Rb2CuPo2 (Ibam)

Rb2CuPo2 was modelled from Rb2ZnPo2 (Ibam; itself a constructed crystal) by replacing Zn by Cu.

Structure relaxed by r2SCAN in the program VASP. Relaxed separately: PBEsol (VASP) and the machine-learned potential PET-MAD-S 1.6.

Computing times, on virtual CPUs of a shared Intel Xeon server
Method | k-points | One run
r2SCAN (VASP) | 6×6×6 | 12 min on 16 CPUs
PBEsol (VASP) | 6×6×6 | 3.9 min on 8 CPUs
HSE06 (VASP) | 3×3×3 | 13 min on 16 CPUs
PET-MAD-S 1.6 | n/a | under 1 s on 1 CPU
One run is the wall time to compute the 10-atom cell from scratch, at fixed geometry with those k-points, plus any analysis of its bands, orbitals and charges, which differs between methods.

Spin-orbit coupling splits the 6p bands of Po by 2 eV or more, so the gaps, masses and densities of states of a method without it are rough. The density of states is a broadened average over interpolated bands, and can be 20% or more from the value at the Fermi level itself.

The crystal is orthorhombic (Ibam). Its primitive cell in POSCAR format:
Rb2CuPo2
1.0
-3.8083 7.4508 3.5555
3.8083 -7.4508 3.5555
3.8083 7.4508 -3.5555
Cu Rb Po
2 4 4
Direct
0.75 0.75 0
0.25 0.25 0
0.8603 0.6831 0.5434
0.1397 0.3169 0.4566
0.6397 0.1831 0.8227
0.3603 0.8169 0.1773
0.6032 0.6778 0.281
0.3968 0.3222 0.719
0.8968 0.1778 0.0746
0.1032 0.8222 0.9254

Property | Method and value
Formation energy (eV/atom) | r2SCAN gives −0.624, PBEsol gives −0.451, PET-MAD-S 1.6 gives −0.626
Volume per atom (Å³) | r2SCAN gives 40.36, PBEsol gives 38.74, PET-MAD-S 1.6 gives 39.63
Density of states at E_F (states/eV per atom) | r2SCAN gives 0.90, PBEsol gives 0.85

It has no band gap in r2SCAN, and the states at the Fermi level are mainly Po p and Cu d.

At 0 K, PET-MAD-S 1.6 finds almost no stiffness against one strain.